Relaxed point defects in Cd5Se4S (P3m1)

Each is one defect in a periodic cell, named by the atoms that it adds and removes. Nearby atoms may have rearranged, and its site needn't be the most stable one. Unless it was free, the lattice is the bulk crystal's, which may come from another functional.

Cu in place of one Cd atom (Cd39CuS8Se32, charge +1, atomic moments summing to 1.5 μB), relaxed in r2SCAN+rVV10:
80
Lattice="8.5622 0 0 4.2811 7.4151 0 0 0 34.9162" pbc="T T T"
Cd 0.074 0.05 0
Cd 4.347 0.042 0.064
Cd 2.202 3.756 0.064
Cd 6.493 3.755 0.067
S 4.327 2.501 0.773
S 8.609 2.483 0.805
S 6.453 6.218 0.803
S 10.771 6.221 0.8
Cd 4.238 2.428 3.303
Cd 8.516 2.383 3.336
Cd 6.332 6.155 3.333
Cd 10.695 6.154 3.327
Se 6.401 3.682 4.196
Se 10.679 3.69 4.194
Se 8.545 7.38 4.19
Se 4.274 7.399 4.428
Cd 4.332 0.043 6.835
Cd 2.178 3.762 6.841
Cd 6.486 3.76 6.846
Cu 0.06 0.047 6.87
S 8.577 2.323 7.419
S 6.294 6.283 7.42
S 4.303 2.501 7.548
S 10.857 6.284 7.466
Cd 8.487 2.359 9.956
Cd 6.298 6.145 9.957
Cd 10.667 6.142 9.986
Cd 4.218 2.418 10.075
Se 6.403 3.686 10.906
Se 10.62 3.674 10.901
Se 8.5 7.342 10.899
Se 12.789 7.374 11.005
Cd 4.321 0.031 13.548
Cd 2.173 3.753 13.549
Cd 0.052 0.051 13.639
Cd 6.466 3.753 13.55
Se 4.301 2.494 14.465
Se 8.582 2.518 14.512
Se 6.458 6.195 14.51
Se 10.719 6.202 14.496
Cd 4.227 2.424 17.109
Cd 8.509 2.43 17.149
Cd 6.375 6.129 17.148
Cd 10.645 6.129 17.134
Se 6.38 3.673 18.062
Se 10.676 3.675 18.06
Se 8.531 7.392 18.06
Se 12.809 7.383 18.057
Cd 0.052 0.047 20.69
Cd 4.336 0.05 20.693
Cd 2.195 3.755 20.693
Cd 6.473 3.755 20.695
Se 4.314 2.503 21.621
Se 8.595 2.502 21.615
Se 6.455 6.211 21.616
Se 10.736 6.21 21.618
Cd 8.507 2.424 24.249
Cd 6.366 6.133 24.249
Cd 4.226 2.424 24.253
Cd 10.648 6.133 24.251
Se 6.387 3.678 25.177
Se 10.668 3.678 25.178
Se 8.528 7.386 25.18
Se 12.809 7.386 25.18
Cd 0.059 0.052 27.817
Cd 4.341 0.056 27.816
Cd 2.202 3.759 27.813
Cd 6.479 3.758 27.814
Se 8.602 2.509 28.74
Se 6.464 6.214 28.741
Se 10.741 6.214 28.743
Se 4.32 2.508 28.754
Cd 4.237 2.43 31.401
Cd 8.517 2.443 31.381
Cd 6.386 6.131 31.382
Cd 10.653 6.135 31.384
Se 6.399 3.683 32.327
Se 10.675 3.685 32.326
Se 8.538 7.386 32.326
Se 12.821 7.392 32.279

Cu in place of one Cd atom (Cd39CuS8Se32, atomic moments summing to 0.8 μB), loosely relaxed in r2SCAN+rVV10:
80
Lattice="8.5622 0 0 4.2811 7.4151 0 0 0 34.9162" pbc="T T T"
Cd 0.067 0.046 0.001
Cd 4.341 0.036 0.063
Cd 2.194 3.754 0.063
Cd 6.483 3.75 0.06
S 4.318 2.497 0.773
S 8.601 2.483 0.796
S 6.449 6.211 0.794
S 10.765 6.218 0.801
Cd 4.243 2.433 3.312
Cd 8.524 2.383 3.334
Cd 6.335 6.164 3.332
Cd 10.71 6.164 3.34
Se 6.406 3.687 4.189
Se 10.682 3.697 4.194
Se 8.553 7.382 4.189
Se 4.295 7.412 4.418
Cd 4.339 0.03 6.84
Cd 6.478 3.752 6.842
Cd 10.731 3.773 6.846
Cu 0.083 0.056 6.866
S 8.569 2.329 7.416
S 6.301 6.271 7.414
S 4.294 2.497 7.541
S 10.854 6.282 7.492
Cd 8.483 2.36 9.951
Cd 6.296 6.146 9.951
Cd 10.646 6.132 9.998
Cd 4.221 2.422 10.068
Se 6.401 3.688 10.912
Se 10.619 3.663 10.912
Se 8.489 7.35 10.911
Se 12.781 7.37 10.998
Cd 4.322 0.034 13.55
Cd 0.054 0.05 13.625
Cd 2.177 3.753 13.551
Cd 6.471 3.754 13.551
Se 4.307 2.497 14.469
Se 8.587 2.515 14.51
Se 6.459 6.198 14.51
Se 10.724 6.204 14.495
Cd 4.229 2.424 17.111
Cd 8.509 2.428 17.146
Cd 6.373 6.13 17.146
Cd 10.644 6.128 17.134
Se 6.381 3.673 18.062
Se 10.675 3.673 18.059
Se 8.529 7.391 18.059
Se 12.806 7.382 18.057
Cd 0.056 0.046 20.694
Cd 4.337 0.049 20.696
Cd 2.199 3.754 20.697
Cd 6.476 3.753 20.699
Se 4.319 2.502 21.62
Se 8.601 2.502 21.616
Se 6.46 6.21 21.616
Se 10.74 6.21 21.616
Cd 4.229 2.427 24.256
Cd 8.509 2.426 24.254
Cd 6.369 6.135 24.254
Cd 10.651 6.136 24.254
Se 6.388 3.679 25.177
Se 10.669 3.68 25.176
Se 8.529 7.386 25.178
Se 12.81 7.386 25.179
Cd 0.055 0.049 27.82
Cd 4.338 0.053 27.817
Cd 2.198 3.756 27.814
Cd 6.474 3.756 27.816
Se 8.6 2.507 28.739
Se 6.461 6.212 28.739
Se 10.739 6.211 28.741
Se 4.317 2.506 28.752
Cd 4.236 2.431 31.399
Cd 8.517 2.443 31.381
Cd 6.384 6.134 31.382
Cd 10.651 6.136 31.383
Se 6.397 3.684 32.322
Se 10.674 3.685 32.325
Se 8.536 7.388 32.325
Se 12.818 7.393 32.279

P in place of one S atom (Cd40PS7Se32, charge +1), relaxed in r2SCAN+rVV10:
80
Lattice="8.5622 0 0 4.2811 7.4151 0 0 0 34.9162" pbc="T T T"
Cd 4.573 0.187 0.019
Cd 2.741 4.061 0.573
S 6.668 6.329 0.652
S 4.824 2.635 0.787
S 11.103 6.576 0.776
Cd 6.591 6.266 3.137
Cd 4.523 2.476 3.297
Cd 10.819 6.379 3.284
Se 2.338 3.823 4.035
Cd 8.661 2.507 4.106
Se 4.394 0.068 4.235
Se 6.519 3.901 4.288
Se 4.492 7.374 4.288
Cd 2.368 3.852 6.774
Cd 4.461 0.119 6.905
Cd 0.194 0.054 6.975
Cd 6.559 3.872 6.973
S 8.741 2.581 7.459
S 4.421 2.575 7.575
S 10.85 6.261 7.576
S 6.613 6.301 7.665
Cd 8.631 2.5 10.048
Cd 4.303 2.477 10.136
Cd 10.73 6.178 10.138
Cd 6.466 6.194 10.218
Se 4.349 0.032 11.045
Se 0.036 0.054 10.979
Se 2.188 3.727 11.021
Se 6.492 3.701 10.979
Cd 0.078 0.082 13.641
Cd 6.513 3.764 13.64
Cd 4.368 0.069 13.703
Cd 2.217 3.771 13.682
Se 6.475 6.224 14.526
Se 4.353 2.535 14.553
Se 8.624 2.523 14.56
Se 10.782 6.231 14.553
Cd 4.227 2.432 17.194
Cd 8.492 2.419 17.201
Cd 6.357 6.13 17.168
Cd 10.654 6.131 17.193
Se 6.378 3.683 18.094
Se 10.655 3.671 18.074
Se 8.516 7.379 18.058
Se 12.807 7.379 18.094
Cd 4.27 0.005 20.687
Cd 8.567 0.014 20.727
Cd 6.425 3.724 20.727
Cd 10.691 3.713 20.703
Se 4.254 2.46 21.595
Se 8.538 2.466 21.642
Se 6.404 6.177 21.642
Se 10.673 6.172 21.595
Cd 4.078 2.329 24.201
Cd 10.494 6.048 24.202
Cd 8.353 2.333 24.261
Cd 6.243 6.059 24.259
Se 6.217 3.589 25.147
Se 10.527 3.593 25.14
Se 12.649 7.279 25.148
Se 8.404 7.311 25.184
Cd 10.524 3.62 27.741
Cd 6.182 3.613 27.761
Cd 12.631 7.272 27.764
Cd 8.473 7.374 27.802
Se 8.338 2.35 28.585
Se 6.269 6.098 28.597
Se 4.036 2.39 28.819
Se 10.504 6.018 28.825
Cd 8.007 2.148 31.142
Cd 6.067 5.961 31.17
Cd 3.865 2.18 31.432
Cd 10.272 5.922 31.443
Se 6.021 3.544 32.175
Se 12.515 7.149 32.169
Se 10.133 3.358 32.437
Se 8.195 7.18 32.383
Cd 0.43 0.325 34.648
P 9.275 2.89 34.572
Cd 6.919 3.944 34.642

P in place of one S atom (Cd40PS7Se32, atomic moments summing to 0.6 μB), relaxed in r2SCAN+rVV10:
80
Lattice="8.5622 0 0 4.2811 7.4151 0 0 0 34.9162" pbc="T T T"
Cd 4.292 0.017 0.027
Cd 2.237 3.781 0.068
S 4.334 2.485 0.73
P 8.572 2.484 0.702
S 6.417 6.184 0.711
S 10.733 6.229 0.734
Cd 8.78 2.565 3.207
Cd 6.42 6.161 3.243
Cd 4.382 2.466 3.265
Cd 10.765 6.233 3.268
Se 6.559 3.699 4.149
Se 4.317 0.004 4.162
Se 0.074 0.093 4.16
Se 2.314 3.787 4.224
Cd 0.164 0.111 6.801
Cd 4.435 0.096 6.8
Cd 6.594 3.804 6.793
Cd 2.318 3.817 6.859
S 6.557 6.257 7.541
S 4.44 2.548 7.551
S 8.713 2.561 7.555
S 10.845 6.281 7.553
Cd 4.335 2.47 10.08
Cd 8.613 2.48 10.084
Cd 6.462 6.179 10.071
Cd 10.748 6.193 10.081
Se 0.064 0.022 10.998
Se 4.336 0.015 10.997
Se 2.211 3.731 10.992
Se 6.486 3.727 10.999
Cd 0.103 0.076 13.634
Cd 4.385 0.077 13.633
Cd 2.245 3.784 13.631
Cd 6.525 3.786 13.635
Se 4.365 2.532 14.548
Se 8.647 2.533 14.546
Se 6.506 6.241 14.549
Se 10.787 6.239 14.548
Cd 4.228 2.428 17.18
Cd 8.509 2.428 17.177
Cd 6.369 6.136 17.18
Cd 10.651 6.134 17.18
Se 6.387 3.68 18.09
Se 10.667 3.678 18.091
Se 8.528 7.386 18.089
Se 12.809 7.387 18.09
Cd 0.019 0.024 20.725
Cd 4.295 0.022 20.724
Cd 2.156 3.73 20.727
Cd 6.438 3.734 20.725
Se 4.279 2.479 21.634
Se 8.558 2.48 21.638
Se 6.418 6.187 21.645
Se 10.701 6.188 21.633
Cd 4.152 2.382 24.265
Cd 8.422 2.383 24.269
Cd 6.285 6.092 24.278
Cd 10.568 6.098 24.263
Se 6.303 3.635 25.187
Se 10.586 3.637 25.164
Se 8.447 7.345 25.18
Se 12.723 7.345 25.185
Cd 6.349 3.695 27.826
Cd 10.628 3.693 27.794
Cd 8.514 7.412 27.819
Cd 12.77 7.405 27.824
Se 8.479 2.448 28.73
Se 4.183 2.452 28.739
Se 10.62 6.137 28.741
Se 6.348 6.162 28.701
Cd 6.266 6.084 31.333
Cd 8.363 2.344 31.367
Cd 4.088 2.356 31.377
Cd 10.516 6.049 31.382
Se 6.245 3.632 32.227
Se 12.692 7.293 32.236
Se 10.521 3.594 32.346
Se 8.414 7.323 32.296
Cd 0.066 0.087 34.877
Cd 6.531 3.746 34.862

P in place of one S atom (Cd90PS17Se72, charge -1), relaxed in r2SCAN+rVV10:
180
Lattice="12.8433 0 0 6.4217 11.1226 0 0 0 34.9162" pbc="T T T"
Cd 4.296 0.006 0.018
Cd 8.563 0.003 0.015
Cd 6.43 3.72 0.018
Cd 4.294 7.421 0.018
Cd 8.568 7.421 0.019
Cd 12.853 7.43 0.018
Cd 0.007 0.012 0.053
Cd 2.144 3.713 0.051
Cd 10.714 3.712 0.052
S 4.294 2.473 0.712
S 8.556 2.47 0.711
S 12.847 2.475 0.749
S 6.425 6.183 0.72
S 10.706 6.192 0.711
S 14.99 6.192 0.712
S 8.574 9.886 0.711
S 12.846 9.891 0.733
S 17.118 9.885 0.71
Cd 4.272 2.464 3.257
Cd 8.54 2.46 3.256
Cd 12.828 2.462 3.319
Cd 6.41 6.171 3.263
Cd 10.684 6.175 3.256
Cd 14.975 6.173 3.257
Cd 8.552 9.871 3.256
Cd 12.828 9.876 3.282
Cd 17.105 9.871 3.256
Se 2.157 3.716 4.135
Se 6.413 3.709 4.149
Se 10.663 3.716 4.128
Se 4.278 7.407 4.15
Se 6.41 11.084 4.127
Se 8.549 7.407 4.153
Se 12.835 7.406 4.163
Se 10.691 11.119 4.164
Se 14.975 11.117 4.164
Cd 4.27 0.02 6.838
Cd 8.58 0.016 6.837
Cd 12.846 0.096 6.82
Cd 6.432 3.724 6.807
Cd 10.783 3.668 6.822
Cd 14.922 3.675 6.834
Cd 4.295 7.426 6.809
Cd 8.571 7.426 6.815
Cd 12.851 7.401 6.837
S 4.308 2.494 7.528
S 8.545 2.488 7.526
P 12.851 2.479 7.539
S 6.426 6.186 7.532
S 10.684 6.185 7.524
S 15.014 6.195 7.528
S 8.556 9.874 7.524
S 12.842 9.889 7.525
S 17.127 9.872 7.525
Cd 12.819 2.455 10.006
Cd 4.243 2.486 10.059
Cd 8.565 2.482 10.057
Cd 10.675 6.132 10.055
Cd 14.978 6.136 10.06
Cd 6.404 6.169 10.068
Cd 8.509 9.887 10.055
Cd 12.822 9.873 10.062
Cd 17.135 9.884 10.057
Se 6.41 3.7 10.979
Se 10.687 3.696 11.043
Se 14.969 3.698 11.042
Se 8.552 7.411 10.973
Se 12.83 7.396 10.965
Se 17.112 7.411 10.978
Se 10.68 11.121 10.965
Se 14.976 11.119 10.963
Se 19.247 11.115 11.044
Cd 4.292 0.022 13.59
Cd 8.586 0.021 13.588
Cd 2.173 3.733 13.648
Cd 6.442 3.723 13.601
Cd 10.714 3.729 13.65
Cd 4.299 7.437 13.601
Cd 8.58 7.435 13.595
Cd 12.862 7.425 13.59
Cd 0.018 0.013 13.65
Se 4.308 2.477 14.544
Se 8.564 2.475 14.542
Se 6.434 6.192 14.519
Se 10.714 6.207 14.542
Se 14.998 6.209 14.544
Se 8.586 9.893 14.542
Se 12.856 9.9 14.507
Se 17.125 9.896 14.542
Se 12.86 2.488 14.557
Cd 6.402 6.167 17.145
Cd 12.825 9.875 17.131
Cd 4.267 2.454 17.169
Cd 8.54 2.453 17.167
Cd 12.825 2.459 17.179
Cd 10.686 6.172 17.167
Cd 14.963 6.172 17.169
Cd 8.549 9.873 17.167
Cd 17.099 9.874 17.167
Se 6.41 3.705 18.088
Se 10.686 3.702 18.089
Se 14.976 3.702 18.09
Se 8.545 7.405 18.089
Se 12.83 7.417 18.089
Se 17.116 7.405 18.089
Se 10.698 11.11 18.089
Se 14.964 11.111 18.09
Se 19.252 11.11 18.089
Cd 0.016 0.015 20.721
Cd 4.3 0.014 20.723
Cd 8.575 0.014 20.723
Cd 2.157 3.724 20.723
Cd 6.438 3.726 20.723
Cd 10.718 3.724 20.722
Cd 4.299 7.43 20.723
Cd 8.576 7.43 20.724
Cd 12.859 7.435 20.723
Se 4.292 2.482 21.64
Se 8.573 2.482 21.641
Se 12.853 2.483 21.638
Se 6.432 6.191 21.649
Se 10.714 6.191 21.64
Se 14.994 6.191 21.64
Se 8.573 9.899 21.641
Se 17.134 9.899 21.641
Se 12.854 9.898 21.651
Cd 4.26 2.457 24.278
Cd 8.542 2.457 24.279
Cd 12.822 2.456 24.275
Cd 6.401 6.164 24.288
Cd 10.682 6.164 24.278
Cd 14.963 6.164 24.278
Cd 8.541 9.873 24.278
Cd 12.823 9.872 24.289
Cd 17.104 9.872 24.278
Se 6.407 3.694 25.19
Se 10.689 3.696 25.186
Se 14.967 3.697 25.186
Se 8.549 7.406 25.19
Se 12.828 7.402 25.189
Se 17.107 7.406 25.19
Se 10.685 11.114 25.189
Se 14.971 11.113 25.19
Se 19.249 11.114 25.186
Cd 0.015 0.015 27.829
Cd 4.292 0.016 27.832
Cd 8.582 0.015 27.833
Cd 2.154 3.719 27.828
Cd 6.437 3.718 27.833
Cd 10.72 3.719 27.829
Cd 4.294 7.43 27.833
Cd 8.58 7.429 27.833
Cd 12.859 7.423 27.832
Se 4.289 2.482 28.739
Se 8.574 2.481 28.739
Se 12.853 2.48 28.741
Se 6.431 6.188 28.732
Se 10.713 6.185 28.739
Se 14.995 6.185 28.738
Se 8.569 9.896 28.739
Se 12.853 9.895 28.725
Se 17.137 9.896 28.739
Cd 4.26 2.462 31.392
Cd 8.554 2.463 31.392
Cd 12.828 2.459 31.394
Cd 6.407 6.167 31.384
Cd 10.689 6.161 31.392
Cd 14.969 6.161 31.392
Cd 8.541 9.879 31.392
Cd 12.827 9.874 31.374
Cd 17.116 9.878 31.391
Se 6.412 3.701 32.276
Se 10.695 3.699 32.299
Se 14.973 3.699 32.298
Se 8.551 7.407 32.277
Se 12.834 7.41 32.276
Se 17.116 7.407 32.276
Se 10.695 11.114 32.276
Se 14.971 11.113 32.273
Se 19.255 11.117 32.3

As in place of one Se atom (AsCd40S8Se31, charge +1), relaxed in r2SCAN+rVV10:
80
Lattice="8.5622 0 0 4.2811 7.4151 0 0 0 34.9162" pbc="T T T"
Cd 4.424 0.092 0.094
Cd 0.165 0.022 0.184
Cd 6.521 3.854 0.183
S 8.707 2.555 0.645
S 4.384 2.55 0.765
S 10.814 6.234 0.765
S 6.585 6.279 0.876
Cd 8.6 2.48 3.238
Cd 4.269 2.459 3.325
Cd 10.699 6.156 3.325
Cd 6.437 6.174 3.428
Se 4.323 0.015 4.227
Se 8.566 0.035 4.165
Se 2.157 3.708 4.206
Se 6.46 3.678 4.166
Cd 0.06 0.064 6.834
Cd 6.492 3.752 6.835
Cd 4.353 0.059 6.889
Cd 2.199 3.759 6.874
S 6.459 6.213 7.527
S 4.33 2.52 7.556
S 8.604 2.508 7.556
S 10.759 6.217 7.557
Cd 4.228 2.435 10.096
Cd 8.489 2.417 10.094
Cd 6.353 6.128 10.066
Cd 10.656 6.132 10.097
Se 6.379 3.683 10.999
Se 10.651 3.669 10.976
Se 8.514 7.379 10.956
Se 12.807 7.38 11
Cd 4.274 0.014 13.587
Cd 8.567 0.024 13.636
Cd 6.426 3.731 13.635
Cd 10.693 3.72 13.608
Se 4.256 2.467 14.501
Se 6.408 6.187 14.54
Se 10.675 6.18 14.5
Se 8.541 2.476 14.55
Cd 4.099 2.35 17.112
Cd 10.517 6.065 17.111
Cd 8.379 2.349 17.173
Cd 6.266 6.071 17.159
Se 6.241 3.605 18.05
Se 10.549 3.612 18.046
Se 12.676 7.292 18.048
Se 8.422 7.326 18.079
Cd 10.559 3.644 20.649
Cd 6.225 3.649 20.663
Cd 12.678 7.297 20.661
Cd 8.497 7.39 20.691
Se 8.373 2.373 21.484
Se 6.302 6.123 21.523
Se 4.081 2.408 21.693
Se 10.539 6.054 21.702
Cd 8.058 2.174 24.042
Cd 6.072 5.962 24.096
Cd 3.892 2.181 24.297
Cd 10.284 5.95 24.313
Se 6.041 3.534 25.074
Se 12.52 7.168 25.071
Se 10.208 3.402 25.242
Se 8.207 7.191 25.287
Cd 0.437 0.35 27.534
As 9.369 2.942 27.502
Cd 6.943 3.93 27.526
Cd 4.536 0.175 27.837
Cd 2.877 4.148 28.488
Se 6.64 6.307 28.629
Se 4.936 2.598 28.831
Se 11.122 6.705 28.822
Cd 6.568 6.245 31.224
Cd 4.483 2.464 31.435
Cd 10.794 6.347 31.423
Se 2.285 3.789 32.129
Cd 8.602 2.467 32.245
Se 4.359 0.044 32.341
Se 6.48 3.895 32.412
Se 4.476 7.334 32.411
Cd 2.336 3.829 34.867

As in place of one Se atom (AsCd90S18Se71, charge -1), relaxed in r2SCAN+rVV10:
180
Lattice="12.8433 0 0 6.4217 11.1226 0 0 0 34.9162" pbc="T T T"
S 4.299 2.483 0.723
S 8.581 2.483 0.722
S 12.862 2.483 0.723
S 6.44 6.191 0.722
S 10.721 6.19 0.722
S 15.002 6.191 0.722
S 8.58 9.898 0.723
S 12.862 9.899 0.722
S 17.143 9.898 0.723
Cd 4.258 2.451 3.263
Cd 8.541 2.451 3.262
Cd 12.821 2.451 3.263
Cd 6.4 6.16 3.263
Cd 10.68 6.159 3.262
Cd 14.962 6.159 3.262
Cd 8.539 9.867 3.263
Cd 12.821 9.867 3.263
Cd 17.103 9.867 3.263
Se 6.404 3.691 4.164
Se 10.686 3.691 4.169
Se 14.966 3.691 4.169
Se 8.545 7.399 4.169
Se 12.826 7.399 4.165
Se 17.107 7.399 4.169
Se 10.685 11.106 4.169
Se 14.967 11.106 4.169
Se 19.248 11.106 4.171
Cd 0.022 0.016 6.829
Cd 4.301 0.015 6.827
Cd 8.586 0.015 6.826
Cd 2.16 3.722 6.827
Cd 6.444 3.724 6.82
Cd 10.726 3.722 6.827
Cd 4.303 7.433 6.827
Cd 8.584 7.433 6.827
Cd 12.865 7.43 6.822
S 4.3 2.485 7.531
S 8.578 2.485 7.533
S 12.861 2.483 7.543
S 6.439 6.19 7.533
S 10.721 6.192 7.533
S 15.001 6.192 7.533
S 8.578 9.9 7.543
S 12.861 9.898 7.532
S 17.142 9.899 7.542
Cd 12.821 2.443 10.095
Cd 4.263 2.454 10.08
Cd 8.536 2.454 10.082
Cd 6.398 6.155 10.082
Cd 10.68 6.159 10.082
Cd 14.96 6.159 10.082
Cd 8.532 9.87 10.095
Cd 12.821 9.865 10.081
Cd 17.108 9.87 10.094
Se 6.404 3.691 10.992
Se 10.682 3.691 10.975
Se 14.97 3.691 10.973
Se 8.543 7.395 10.975
Se 12.825 7.398 10.98
Se 17.106 7.395 10.975
Se 10.687 11.109 10.971
Se 14.963 11.108 10.974
Se 19.246 11.105 10.999
Cd 4.307 0.027 13.629
Cd 8.598 0.022 13.633
Cd 2.172 3.721 13.631
Cd 10.731 3.723 13.634
Cd 4.314 7.44 13.633
Cd 8.587 7.437 13.633
Cd 12.871 7.435 13.638
Cd 0.026 0.018 13.676
Cd 6.452 3.73 13.653
Se 4.306 2.489 14.541
Se 8.588 2.486 14.54
Se 12.869 2.503 14.513
Se 6.445 6.199 14.54
Se 10.724 6.194 14.519
Se 15.01 6.193 14.514
Se 8.602 9.897 14.51
Se 12.867 9.906 14.513
Se 17.135 9.895 14.524
Cd 12.825 2.339 17.188
Cd 4.247 2.442 17.204
Cd 8.563 2.436 17.203
Cd 10.673 6.148 17.173
Cd 14.954 6.146 17.165
Cd 6.401 6.183 17.204
Cd 8.458 9.919 17.186
Cd 12.813 9.86 17.164
Cd 17.167 9.9 17.212
Se 6.41 3.693 18.058
Se 10.709 3.692 18.058
Se 14.951 3.694 18.061
Se 8.564 7.413 18.058
Se 12.822 7.393 18.067
Se 17.081 7.391 18.063
Se 10.688 11.088 18.062
Se 14.95 11.083 18.064
As 19.235 11.089 18.058
Cd 0.041 0.023 20.596
Cd 4.295 0.008 20.695
Cd 8.618 0.004 20.696
Cd 2.152 3.717 20.695
Cd 6.457 3.731 20.695
Cd 10.76 3.712 20.692
Cd 12.873 7.434 20.712
Cd 4.309 7.465 20.695
Cd 8.595 7.466 20.691
Se 4.307 2.487 21.602
Se 8.594 2.484 21.601
Se 12.874 2.471 21.646
Se 6.448 6.204 21.6
Se 10.721 6.189 21.604
Se 15.015 6.191 21.609
Se 8.58 9.913 21.647
Se 12.87 9.908 21.61
Se 17.167 9.912 21.646
Cd 4.253 2.446 24.231
Cd 8.536 2.445 24.23
Cd 6.394 6.156 24.229
Cd 10.675 6.153 24.232
Cd 14.955 6.152 24.236
Cd 12.814 9.861 24.237
Cd 12.815 2.447 24.262
Cd 8.537 9.858 24.264
Cd 17.087 9.855 24.261
Se 6.401 3.688 25.155
Se 10.675 3.69 25.169
Se 14.968 3.688 25.17
Se 8.54 7.386 25.17
Se 12.82 7.393 25.162
Se 17.102 7.384 25.171
Se 10.686 11.107 25.171
Se 14.954 11.107 25.172
Se 19.24 11.098 25.178
Cd 0.031 0.022 27.803
Cd 4.314 0.024 27.801
Cd 8.591 0.024 27.802
Cd 2.174 3.73 27.8
Cd 6.452 3.73 27.789
Cd 10.731 3.73 27.799
Cd 4.312 7.435 27.801
Cd 8.592 7.435 27.8
Cd 12.873 7.437 27.794
Se 4.309 2.491 28.721
Se 8.584 2.491 28.72
Se 12.868 2.491 28.72
Se 6.447 6.193 28.72
Se 10.729 6.197 28.72
Se 15.007 6.198 28.72
Se 8.59 9.903 28.72
Se 12.868 9.902 28.721
Se 17.147 9.903 28.72
Cd 4.256 2.448 31.356
Cd 8.536 2.448 31.355
Cd 12.818 2.448 31.355
Cd 6.396 6.155 31.355
Cd 10.678 6.155 31.355
Cd 14.958 6.155 31.355
Cd 8.537 9.863 31.355
Cd 12.818 9.862 31.356
Cd 17.099 9.863 31.355
Se 6.402 3.688 32.268
Se 10.683 3.688 32.266
Se 14.964 3.688 32.266
Se 8.542 7.395 32.266
Se 12.823 7.395 32.267
Se 17.105 7.395 32.266
Se 10.683 11.103 32.266
Se 14.964 11.103 32.266
Se 19.245 11.103 32.265
Cd 0.023 0.016 34.911
Cd 4.304 0.016 34.912
Cd 8.586 0.016 34.911
Cd 2.164 3.723 34.911
Cd 6.445 3.723 34.912
Cd 10.726 3.723 34.911
Cd 4.305 7.431 34.911
Cd 8.585 7.431 34.911
Cd 12.867 7.431 34.912
